Relaxed structures from a DFT study of RuO(tmm) adsorbed on Ru(0001)

They can include metastable forms and reference structures, such as a clean host or a free molecule. Learned potentials proposed many of the starting structures, and made any amorphous part.

A slab (C4H6ORu65), relaxed in rev-vdW-DF2 with the first 32 atoms held:
76
Lattice="10.8425 0 0 -5.4212 9.3898 0 0 0 25" pbc="T T F"
Ru 0 1.565 6
Ru 2.711 1.565 6
Ru 5.421 1.565 6
Ru 8.132 1.565 6
Ru -1.355 3.912 6
Ru 1.355 3.912 6
Ru 4.066 3.912 6
Ru 6.777 3.912 6
Ru -2.711 6.26 6
Ru 0 6.26 6
Ru 2.711 6.26 6
Ru 5.421 6.26 6
Ru -4.066 8.607 6
Ru -1.355 8.607 6
Ru 1.355 8.607 6
Ru 4.066 8.607 6
Ru 1.355 0.783 8.138
Ru 4.066 0.783 8.138
Ru 6.777 0.783 8.138
Ru 9.487 0.783 8.138
Ru 0 3.13 8.138
Ru 2.711 3.13 8.138
Ru 5.421 3.13 8.138
Ru 8.132 3.13 8.138
Ru -1.355 5.477 8.138
Ru 1.355 5.477 8.138
Ru 4.066 5.477 8.138
Ru 6.777 5.477 8.138
Ru -2.711 7.825 8.138
Ru 0 7.825 8.138
Ru 2.711 7.825 8.138
Ru 5.421 7.825 8.138
Ru -4.069 8.611 10.244
Ru 1.372 8.613 10.243
Ru -0.001 1.557 10.272
Ru 2.723 1.558 10.266
Ru 5.419 1.559 10.269
Ru 8.143 1.559 10.273
Ru -1.348 3.904 10.263
Ru 1.359 3.901 10.274
Ru 4.072 3.91 10.263
Ru 6.784 3.903 10.274
Ru -2.717 6.264 10.273
Ru 0.013 6.266 10.274
Ru 2.715 6.252 10.277
Ru 5.428 6.253 10.276
Ru -1.347 8.6 10.279
Ru 4.072 8.596 10.271
Ru 9.486 0.733 12.326
Ru 1.333 0.795 12.315
Ru 6.806 0.798 12.318
Ru 2.745 3.12 12.317
Ru 5.397 3.124 12.32
Ru 4.069 5.471 12.326
Ru 2.692 7.83 12.326
Ru 5.447 7.83 12.327
Ru 4.066 0.869 12.419
Ru 0.047 3.12 12.355
Ru 8.097 3.115 12.357
Ru 1.39 5.44 12.361
Ru 6.739 5.439 12.36
Ru -1.357 5.468 12.424
Ru -2.86 7.769 12.38
Ru 0.157 7.767 12.38
C -2.579 4.556 14.186
C -0.089 4.551 14.181
Ru -1.349 8.075 14.173
O 4.065 0.513 14.372
H -0.103 3.428 14.374
H 8.275 3.433 14.371
H 0.825 4.975 14.64
H 7.353 4.985 14.646
C -1.333 5.211 14.592
C -1.328 6.402 15.45
H -2.238 6.496 16.065
H -0.413 6.498 16.055

A slab (C4H6ORu65), relaxed in rev-vdW-DF2 with the first 32 atoms held:
76
Lattice="10.8425 0 0 -5.4212 9.3898 0 0 0 25" pbc="T T F"
Ru 0 1.565 6
Ru 2.711 1.565 6
Ru 5.421 1.565 6
Ru 8.132 1.565 6
Ru -1.355 3.912 6
Ru 1.355 3.912 6
Ru 4.066 3.912 6
Ru 6.777 3.912 6
Ru -2.711 6.26 6
Ru 0 6.26 6
Ru 2.711 6.26 6
Ru 5.421 6.26 6
Ru -4.066 8.607 6
Ru -1.355 8.607 6
Ru 1.355 8.607 6
Ru 4.066 8.607 6
Ru 1.355 0.783 8.138
Ru 4.066 0.783 8.138
Ru 6.777 0.783 8.138
Ru 9.487 0.783 8.138
Ru 0 3.13 8.138
Ru 2.711 3.13 8.138
Ru 5.421 3.13 8.138
Ru 8.132 3.13 8.138
Ru -1.355 5.477 8.138
Ru 1.355 5.477 8.138
Ru 4.066 5.477 8.138
Ru 6.777 5.477 8.138
Ru -2.711 7.825 8.138
Ru 0 7.825 8.138
Ru 2.711 7.825 8.138
Ru 5.421 7.825 8.138
Ru 1.376 8.611 10.234
Ru 0.006 1.549 10.275
Ru 2.725 1.561 10.273
Ru 5.414 1.561 10.27
Ru 8.145 1.57 10.276
Ru -1.349 3.916 10.259
Ru 1.359 3.908 10.27
Ru 4.066 3.911 10.26
Ru 6.783 3.903 10.271
Ru -2.704 6.259 10.282
Ru 0.001 6.262 10.259
Ru 2.719 6.254 10.256
Ru 5.431 6.255 10.271
Ru -4.064 8.606 10.252
Ru -1.349 8.61 10.282
Ru 4.07 8.599 10.271
Ru 9.48 0.736 12.326
Ru 1.34 0.782 12.316
Ru 6.806 0.802 12.315
Ru -0.014 3.102 12.35
Ru 2.732 3.12 12.316
Ru 5.412 3.138 12.325
Ru 8.101 3.109 12.323
Ru 4.087 5.473 12.319
Ru 6.743 5.452 12.335
Ru 2.691 7.837 12.315
Ru 5.444 7.817 12.33
Ru 4.061 0.89 12.433
Ru 1.382 5.485 12.37
Ru -2.859 7.734 12.393
Ru 0.132 7.776 12.357
Ru -1.338 5.421 12.458
Ru -1.326 8.096 14.17
H -0.246 3.266 14.297
C -0.945 4.178 14.257
O 4.027 0.536 14.377
C 1.205 5.412 14.523
C -0.253 5.377 14.685
H -1.874 3.912 14.779
H 1.692 4.473 14.829
H 1.686 6.279 14.99
C -0.955 6.43 15.419
H -1.935 6.119 15.811
H -0.324 6.903 16.192

A slab (C4H6ORu65), relaxed in rev-vdW-DF2 with the first 32 atoms held:
76
Lattice="10.8425 0 0 -5.4212 9.3898 0 0 0 25" pbc="T T F"
Ru 0 1.565 6
Ru 2.711 1.565 6
Ru 5.421 1.565 6
Ru 8.132 1.565 6
Ru -1.355 3.912 6
Ru 1.355 3.912 6
Ru 4.066 3.912 6
Ru 6.777 3.912 6
Ru -2.711 6.26 6
Ru 0 6.26 6
Ru 2.711 6.26 6
Ru 5.421 6.26 6
Ru -4.066 8.607 6
Ru -1.355 8.607 6
Ru 1.355 8.607 6
Ru 4.066 8.607 6
Ru 1.355 0.783 8.138
Ru 4.066 0.783 8.138
Ru 6.777 0.783 8.138
Ru 9.487 0.783 8.138
Ru 0 3.13 8.138
Ru 2.711 3.13 8.138
Ru 5.421 3.13 8.138
Ru 8.132 3.13 8.138
Ru -1.355 5.477 8.138
Ru 1.355 5.477 8.138
Ru 4.066 5.477 8.138
Ru 6.777 5.477 8.138
Ru -2.711 7.825 8.138
Ru 0 7.825 8.138
Ru 2.711 7.825 8.138
Ru 5.421 7.825 8.138
Ru 4.078 8.577 10.248
Ru 0.018 1.567 10.279
Ru 2.716 1.565 10.268
Ru 5.428 1.558 10.265
Ru 8.126 1.57 10.261
Ru -1.349 3.9 10.264
Ru 1.369 3.906 10.258
Ru 4.079 3.906 10.281
Ru 6.787 3.903 10.274
Ru 0.003 6.249 10.27
Ru -2.711 6.252 10.269
Ru 2.708 6.253 10.259
Ru 5.43 6.259 10.277
Ru -4.068 8.614 10.273
Ru -1.35 8.604 10.264
Ru 1.364 8.604 10.268
Ru 9.379 0.672 12.337
Ru 4.044 0.78 12.324
Ru 6.769 0.76 12.332
Ru 2.728 3.142 12.329
Ru 5.445 3.117 12.328
Ru 4.056 5.441 12.324
Ru -1.364 5.528 12.331
Ru 1.353 5.461 12.325
Ru 6.792 5.457 12.327
Ru -2.694 7.833 12.321
Ru 0 7.828 12.325
Ru 2.68 7.819 12.32
Ru 1.443 0.758 12.383
Ru 8.181 3.113 12.417
Ru 0.017 3.245 12.423
Ru 5.419 7.773 12.408
O -1.293 3.1 13.986
Ru -0.32 1.377 14.232
C 5.24 7.551 14.595
H 4.29 7.046 14.83
H 6.074 6.888 14.873
H -3.357 9.121 14.911
C 1.159 0.183 15.325
C 5.353 8.844 15.315
H 3.225 9.177 15.707
C 9.654 0.189 15.832
H 1.345 0.907 16.13
H 9.801 0.813 16.721
